Relaxed surfaces of Pr2Mn3Cu9As7 (P-6)

Miller indices refer to the conventional cell with roughly a = 9.9 Å, c = 4.0 Å. A slab's termination, or an adsorbate's site, needn't be the most stable one. Unless it was free, the lattice is the bulk crystal's, which may come from another functional.

A (21-31) slab with H added as an adsorbate (28 As, 36 Cu, 1 H, 12 Mn and 8 Pr atoms, net moment 18.5 μB), relaxed in RPBE with the first 42 atoms held:
85
Lattice="10.8299 0 0 1.65 12.7894 0 0 0 24.749" pbc="T T F"
As 4.702 10.936 6.343
As 9.261 7.276 6.547
As 2.21 3.709 6.584
As 5.616 5.323 6.739
Mn 3.156 0.891 7.005
Cu 6.792 3.239 7.05
Mn 10.84 5.138 7.065
Pr 6.346 8.264 7.118
Cu 0.52 2.141 7.302
Cu 2.706 11.997 7.334
Cu 6.825 11.543 7.402
Cu 11.475 7.985 7.491
Cu 3.102 9.336 7.515
Cu 9.406 9.557 7.506
Pr 8.536 0.251 7.647
As 9.187 3.226 7.62
As 5.63 1.137 7.747
Mn 3.142 5.881 7.681
Cu 7.974 5.547 7.801
As 11.712 10.42 7.783
Cu 4.329 3.402 7.874
As 1.604 0.861 9.079
Cu 5.368 5.772 9.214
As 0.873 6.293 9.195
As 7.699 10.029 9.206
Mn 1.772 3.705 9.314
As 4.174 7.997 9.312
Mn 9.337 7.741 9.439
Pr 4.789 11.019 9.621
Cu 9.828 4.783 9.716
Cu 3.924 1.483 9.781
Cu 10.304 2.04 9.752
Cu 10.016 10.659 9.899
Cu 1.575 11.935 9.937
Cu 7.884 12.452 9.907
Pr 7.04 2.942 10.052
Mn 1.576 8.81 10.104
As 7.649 5.987 10.333
Cu 6.448 8.218 10.421
As 4.102 3.913 10.472
Cu 2.941 6.191 10.533
As 8.623 0.313 10.621
As 10.954 3.632 11.61
As 10.165 9.035 11.746
As 6.16 12.786 11.731
Mn 11.005 6.508 11.836
Cu 3.77 8.516 11.801
As 2.653 10.785 11.835
Mn 7.816 10.503 11.989
Pr 1.633 0.974 12.166
Cu 8.319 7.496 12.337
Cu 6.841 0.549 12.414
Cu 2.528 4.137 12.378
Cu 8.794 4.87 12.36
Cu 9.37 1.844 12.539
Cu 4.708 2.43 12.505
Pr 5.523 5.758 12.563
Mn 10.94 11.535 12.582
As 6.068 8.773 12.799
As 2.462 6.657 13.027
Cu 4.867 11.008 13.121
As 7.164 3.059 13.233
Cu 1.383 9.157 13.163
Mn 4.598 0.312 14.389
As 9.343 6.342 14.411
Cu 2.467 11.249 14.432
As 8.616 11.748 14.351
As 3.124 2.75 14.538
Pr 11.043 3.806 14.531
Mn 9.511 9.198 14.475
As 10.408 0.826 14.701
Cu 11.556 7.249 14.67
Mn 7.927 1.259 14.811
Cu 3.376 5.222 14.783
Cu 5.386 3.578 14.91
Cu 7.135 7.566 14.86
Cu 6.788 10.198 14.861
Cu 7.489 4.939 14.961
Pr 3.956 8.455 15.086
Cu 1.985 0.712 15.194
Cu 10.855 11.533 15.248
H 7.781 8.983 15.569
As 11.897 9.426 15.723
As 4.739 11.406 15.653
As 5.462 5.92 15.911

A (21-31) slab with H added as an adsorbate (28 As, 36 Cu, 1 H, 12 Mn and 8 Pr atoms, net moment 18.4 μB), relaxed in RPBE with the first 42 atoms held:
85
Lattice="10.8299 0 0 1.65 12.7894 0 0 0 24.749" pbc="T T F"
As 4.702 10.936 6.343
As 9.261 7.276 6.547
As 2.21 3.709 6.584
As 5.616 5.323 6.739
Mn 3.156 0.891 7.005
Cu 6.792 3.239 7.05
Mn 10.84 5.138 7.065
Pr 6.346 8.264 7.118
Cu 0.52 2.141 7.302
Cu 2.706 11.997 7.334
Cu 6.825 11.543 7.402
Cu 11.475 7.985 7.491
Cu 3.102 9.336 7.515
Cu 9.406 9.557 7.506
Pr 8.536 0.251 7.647
As 9.187 3.226 7.62
As 5.63 1.137 7.747
Mn 3.142 5.881 7.681
Cu 7.974 5.547 7.801
As 11.712 10.42 7.783
Cu 4.329 3.402 7.874
As 1.604 0.861 9.079
Cu 5.368 5.772 9.214
As 0.873 6.293 9.195
As 7.699 10.029 9.206
Mn 1.772 3.705 9.314
As 4.174 7.997 9.312
Mn 9.337 7.741 9.439
Pr 4.789 11.019 9.621
Cu 9.828 4.783 9.716
Cu 3.924 1.483 9.781
Cu 10.304 2.04 9.752
Cu 10.016 10.659 9.899
Cu 1.575 11.935 9.937
Cu 7.884 12.452 9.907
Pr 7.04 2.942 10.052
Mn 1.576 8.81 10.104
As 7.649 5.987 10.333
Cu 6.448 8.218 10.421
As 4.102 3.913 10.472
Cu 2.941 6.191 10.533
As 8.623 0.313 10.621
As 10.894 3.627 11.631
As 4.505 0.008 11.747
As 10.199 9.004 11.702
Mn 11.059 6.477 11.834
Cu 3.775 8.495 11.811
As 2.654 10.783 11.828
Mn 7.831 10.489 11.956
Pr 1.595 0.997 12.181
Cu 2.481 4.142 12.344
Cu 8.337 7.488 12.305
Cu 6.83 0.518 12.429
Cu 8.814 4.92 12.391
Cu 4.686 2.419 12.5
Cu 9.3 1.789 12.61
Pr 5.53 5.68 12.563
Mn 10.963 11.519 12.572
As 6.077 8.786 12.84
As 7.163 3.07 13.124
As 2.51 6.61 13.063
Cu 1.428 9.124 13.13
Cu 4.803 11.101 13.1
Mn 9.618 9.179 14.299
As 8.655 11.632 14.295
Cu 2.455 11.251 14.442
As 3.059 2.768 14.484
As 9.313 6.403 14.503
Mn 4.678 0.473 14.594
Pr 11.015 3.824 14.551
Cu 11.572 7.22 14.63
Cu 7.09 7.49 14.718
Cu 6.695 10.307 14.678
As 10.283 0.866 14.761
Cu 3.505 5.132 14.83
Mn 7.67 1.278 14.924
Cu 7.492 4.831 14.883
Cu 5.482 3.225 15.031
Pr 3.981 8.436 15.091
Cu 1.898 0.739 15.198
Cu 10.857 11.526 15.253
As 4.721 11.453 15.644
H 5.952 1.636 15.657
As 11.91 9.407 15.679
As 5.544 5.876 15.91

A (21-31) slab (28 As, 36 Cu, 12 Mn and 8 Pr atoms, net moment 18.5 μB), relaxed in RPBE with the first 42 atoms held:
84
Lattice="10.8299 0 0 1.65 12.7894 0 0 0 24.749" pbc="T T F"
As 5.518 5.893 6.328
As 11.913 9.378 6.61
As 4.725 11.417 6.691
Cu 10.863 11.514 6.956
Cu 1.952 0.736 7.051
Pr 3.99 8.45 7.142
Cu 5.379 3.549 7.309
Cu 7.541 4.856 7.313
Mn 7.897 1.295 7.421
Cu 3.349 5.231 7.38
Cu 11.65 7.105 7.544
Cu 7.145 7.488 7.464
Cu 6.762 10.248 7.524
As 10.377 0.81 7.595
Pr 11.016 3.789 7.692
As 3.11 2.771 7.751
As 9.354 6.375 7.827
As 8.626 11.73 7.847
Mn 4.589 0.353 7.864
Mn 9.614 9.171 7.913
Cu 2.453 11.21 7.873
As 7.112 3.067 9.079
As 2.591 6.667 9.228
Cu 1.43 8.944 9.168
Cu 4.937 10.972 9.279
As 6.138 8.741 9.367
Pr 5.529 5.696 9.648
Mn 10.895 11.564 9.596
Cu 6.855 0.623 9.801
Cu 9.244 1.899 9.763
Cu 4.723 2.417 9.793
Cu 2.413 4.237 9.919
Cu 8.793 4.794 9.948
Cu 8.317 7.537 9.985
Pr 1.628 0.983 10.079
Mn 7.826 10.495 10.262
Mn 11.091 6.459 10.386
As 2.663 10.751 10.389
Cu 3.857 8.525 10.486
As 10.192 9.047 10.505
As 6.188 12.783 10.494
As 10.923 3.614 10.621
As 8.649 0.271 11.644
Cu 3.023 6.153 11.688
As 4.111 3.867 11.787
As 7.677 5.955 11.878
Cu 6.538 8.254 11.887
Pr 7.02 2.957 12.194
Mn 1.589 8.888 12.179
Cu 10.105 10.568 12.425
Cu 1.571 11.698 12.443
Cu 7.834 12.586 12.389
Cu 10.201 2.104 12.485
Cu 3.989 1.463 12.559
Cu 9.795 4.729 12.583
Pr 4.797 11.014 12.56
As 0.917 6.309 12.928
Mn 9.357 7.584 12.88
As 4.219 7.968 12.932
Mn 1.796 3.705 12.975
As 1.538 0.841 13.081
Cu 5.476 5.723 13.08
As 7.744 10.134 13.102
Cu 4.349 3.429 14.418
Cu 7.954 5.548 14.466
Mn 3.162 5.904 14.544
Pr 8.54 0.238 14.6
As 5.641 1.178 14.567
As 11.719 10.394 14.608
As 9.198 3.226 14.654
Cu 11.539 7.933 14.721
Cu 3.118 9.321 14.701
Cu 9.436 9.486 14.731
Cu 6.747 11.607 14.845
Cu 0.526 2.107 14.911
Cu 2.717 12.018 14.886
Mn 10.879 5.161 15.116
Pr 6.364 8.299 15.122
Mn 3.112 0.935 15.196
Cu 6.809 3.276 15.209
As 5.619 5.351 15.56
As 2.203 3.706 15.652
As 9.297 7.241 15.699
As 4.67 10.936 15.896

A (21-31) slab with O2H added as an adsorbate (28 As, 36 Cu, 1 H, 12 Mn, 2 O and 8 Pr atoms, net moment 17.7 μB), relaxed in RPBE with the first 42 atoms held:
87
Lattice="10.8299 0 0 1.65 12.7894 0 0 0 24.749" pbc="T T F"
As 4.702 10.936 6.343
As 9.261 7.276 6.547
As 2.21 3.709 6.584
As 5.616 5.323 6.739
Mn 3.156 0.891 7.005
Cu 6.792 3.239 7.05
Mn 10.84 5.138 7.065
Pr 6.346 8.264 7.118
Cu 0.52 2.141 7.302
Cu 2.706 11.997 7.334
Cu 6.825 11.543 7.402
Cu 11.475 7.985 7.491
Cu 3.102 9.336 7.515
Cu 9.406 9.557 7.506
Pr 8.536 0.251 7.647
As 9.187 3.226 7.62
As 5.63 1.137 7.747
Mn 3.142 5.881 7.681
Cu 7.974 5.547 7.801
As 11.712 10.42 7.783
Cu 4.329 3.402 7.874
As 1.604 0.861 9.079
Cu 5.368 5.772 9.214
As 0.873 6.293 9.195
As 7.699 10.029 9.206
Mn 1.772 3.705 9.314
As 4.174 7.997 9.312
Mn 9.337 7.741 9.439
Pr 4.789 11.019 9.621
Cu 9.828 4.783 9.716
Cu 3.924 1.483 9.781
Cu 10.304 2.04 9.752
Cu 10.016 10.659 9.899
Cu 1.575 11.935 9.937
Cu 7.884 12.452 9.907
Pr 7.04 2.942 10.052
Mn 1.576 8.81 10.104
As 7.649 5.987 10.333
Cu 6.448 8.218 10.421
As 4.102 3.913 10.472
Cu 2.941 6.191 10.533
As 8.623 0.313 10.621
As 10.913 3.664 11.695
As 10.198 9.065 11.727
As 6.181 12.757 11.72
Cu 3.805 8.504 11.808
As 2.635 10.752 11.816
Mn 11.021 6.486 11.903
Mn 7.882 10.564 12.04
Pr 1.623 1.02 12.16
Cu 8.332 7.508 12.226
Cu 8.758 4.842 12.386
Cu 6.892 0.557 12.496
Cu 9.331 1.857 12.525
Cu 4.683 2.397 12.452
Cu 2.49 4.14 12.455
Pr 5.526 5.697 12.605
Mn 10.994 11.594 12.623
As 6.112 8.808 12.83
As 2.529 6.658 12.996
As 7.093 3.037 13.126
Cu 4.795 11.038 13.063
Cu 1.403 9.072 13.184
As 9.265 6.488 14.304
Mn 9.624 9.207 14.326
Mn 4.596 0.342 14.369
Cu 2.479 11.163 14.437
As 10.426 0.646 14.498
As 3.167 2.654 14.475
As 8.643 11.877 14.503
Cu 7.072 7.448 14.718
Cu 6.794 10.321 14.651
Cu 11.568 7.158 14.777
Cu 5.377 3.577 14.905
Cu 3.351 5.18 14.901
Pr 10.744 3.847 14.953
Mn 8.097 1.655 15.125
Pr 3.997 8.433 15.089
Cu 1.97 0.647 15.151
Cu 7.617 4.76 15.259
Cu 10.858 11.448 15.292
As 4.774 11.377 15.622
As 11.951 9.379 15.746
O 8.829 3.247 15.947
As 5.523 5.905 15.914
O 1.417 5.389 16.012
H 1.531 5.649 16.94

A (21-31) slab with O2H added as an adsorbate (28 As, 36 Cu, 1 H, 12 Mn, 2 O and 8 Pr atoms, net moment 17.3 μB), relaxed in RPBE with the first 42 atoms held:
87
Lattice="10.8299 0 0 1.65 12.7894 0 0 0 24.749" pbc="T T F"
As 5.518 5.893 6.328
As 11.913 9.378 6.61
As 4.725 11.417 6.691
Cu 10.863 11.514 6.956
Cu 1.952 0.736 7.051
Pr 3.99 8.45 7.142
Cu 5.379 3.549 7.309
Cu 7.541 4.856 7.313
Mn 7.897 1.295 7.421
Cu 3.349 5.231 7.38
Cu 11.65 7.105 7.544
Cu 7.145 7.488 7.464
Cu 6.762 10.248 7.524
As 10.377 0.81 7.595
Pr 11.016 3.789 7.692
As 3.11 2.771 7.751
As 9.354 6.375 7.827
As 8.626 11.73 7.847
Mn 4.589 0.353 7.864
Mn 9.614 9.171 7.913
Cu 2.453 11.21 7.873
As 7.112 3.067 9.079
As 2.591 6.667 9.228
Cu 1.43 8.944 9.168
Cu 4.937 10.972 9.279
As 6.138 8.741 9.367
Pr 5.529 5.696 9.648
Mn 10.895 11.564 9.596
Cu 6.855 0.623 9.801
Cu 9.244 1.899 9.763
Cu 4.723 2.417 9.793
Cu 2.413 4.237 9.919
Cu 8.793 4.794 9.948
Cu 8.317 7.537 9.985
Pr 1.628 0.983 10.079
Mn 7.826 10.495 10.262
Mn 11.091 6.459 10.386
As 2.663 10.751 10.389
Cu 3.857 8.525 10.486
As 10.192 9.047 10.505
As 6.188 12.783 10.494
As 10.923 3.614 10.621
As 8.609 0.277 11.678
Cu 3.028 6.186 11.687
As 4.139 3.9 11.769
As 7.694 5.957 11.863
Cu 6.47 8.183 11.876
Pr 7.051 2.908 12.245
Mn 1.619 8.915 12.19
Cu 10.076 10.612 12.429
Cu 1.552 11.809 12.365
Cu 3.948 1.484 12.529
Cu 10.138 2.062 12.512
Cu 7.854 12.563 12.475
Cu 9.799 4.712 12.573
Pr 4.81 11.02 12.602
Mn 1.814 3.787 12.92
As 0.912 6.338 12.912
Mn 9.353 7.635 12.858
As 7.698 10.067 12.909
As 4.234 7.987 12.975
As 1.496 0.902 13.101
Cu 5.519 5.76 13.083
Cu 4.337 3.515 14.401
Cu 7.94 5.608 14.449
As 11.731 10.392 14.425
As 5.591 1.272 14.514
Mn 3.184 6.006 14.53
As 9.165 3.279 14.616
Cu 11.577 7.933 14.73
Cu 3.146 9.331 14.731
Cu 9.489 9.443 14.747
Cu 0.552 2.359 14.828
Cu 2.688 11.985 14.795
Cu 6.685 11.717 14.938
Mn 10.874 5.165 15.065
Mn 3.093 0.928 15.176
Cu 6.767 3.401 15.219
Pr 6.683 8.739 15.439
As 5.62 5.513 15.55
As 2.238 3.863 15.659
As 9.387 7.153 15.712
Pr 9.605 12.35 15.802
O 8.184 10.56 15.946
As 4.574 11.029 15.932
O 8.42 0.126 17.809
H 8.457 0.123 18.772

A (21-31) slab with S added as an adsorbate (28 As, 36 Cu, 12 Mn, 8 Pr and 1 S atoms, net moment 18.1 μB), relaxed in RPBE with the first 42 atoms held:
85
Lattice="10.8299 0 0 1.65 12.7894 0 0 0 24.749" pbc="T T F"
As 4.702 10.936 6.343
As 9.261 7.276 6.547
As 2.21 3.709 6.584
As 5.616 5.323 6.739
Mn 3.156 0.891 7.005
Cu 6.792 3.239 7.05
Mn 10.84 5.138 7.065
Pr 6.346 8.264 7.118
Cu 0.52 2.141 7.302
Cu 2.706 11.997 7.334
Cu 6.825 11.543 7.402
Cu 11.475 7.985 7.491
Cu 3.102 9.336 7.515
Cu 9.406 9.557 7.506
Pr 8.536 0.251 7.647
As 9.187 3.226 7.62
As 5.63 1.137 7.747
Mn 3.142 5.881 7.681
Cu 7.974 5.547 7.801
As 11.712 10.42 7.783
Cu 4.329 3.402 7.874
As 1.604 0.861 9.079
Cu 5.368 5.772 9.214
As 0.873 6.293 9.195
As 7.699 10.029 9.206
Mn 1.772 3.705 9.314
As 4.174 7.997 9.312
Mn 9.337 7.741 9.439
Pr 4.789 11.019 9.621
Cu 9.828 4.783 9.716
Cu 3.924 1.483 9.781
Cu 10.304 2.04 9.752
Cu 10.016 10.659 9.899
Cu 1.575 11.935 9.937
Cu 7.884 12.452 9.907
Pr 7.04 2.942 10.052
Mn 1.576 8.81 10.104
As 7.649 5.987 10.333
Cu 6.448 8.218 10.421
As 4.102 3.913 10.472
Cu 2.941 6.191 10.533
As 8.623 0.313 10.621
As 10.875 3.632 11.624
As 10.207 8.993 11.685
As 4.519 0.039 11.751
Mn 11.042 6.457 11.844
Cu 3.783 8.498 11.807
As 2.665 10.782 11.824
Mn 7.846 10.492 11.94
Pr 1.605 1.021 12.17
Cu 2.456 4.16 12.319
Cu 8.34 7.48 12.293
Cu 6.837 0.544 12.444
Cu 8.774 4.886 12.388
Cu 9.278 1.811 12.601
Cu 4.703 2.42 12.574
Pr 5.523 5.677 12.574
Mn 10.972 11.52 12.56
As 6.078 8.816 12.827
As 2.51 6.626 13.041
Cu 1.428 9.123 13.122
Cu 4.806 11.162 13.108
As 7.14 3.058 13.194
As 8.684 11.593 14.228
Mn 9.637 9.154 14.27
As 3.021 2.822 14.445
Cu 2.449 11.264 14.412
As 9.332 6.421 14.481
Pr 10.981 3.799 14.551
Cu 11.598 7.208 14.636
As 10.329 0.813 14.696
Cu 7.102 7.518 14.681
Cu 6.679 10.354 14.665
Mn 4.679 0.485 14.809
Cu 3.461 5.188 14.835
Cu 7.501 4.894 14.875
Mn 7.759 1.241 14.991
Pr 3.972 8.467 15.078
Cu 1.921 0.756 15.183
Cu 5.421 3.438 15.234
Cu 10.857 11.492 15.241
As 11.917 9.393 15.677
As 4.683 11.438 15.661
As 5.527 5.961 15.892
S 6.01 1.588 16.46
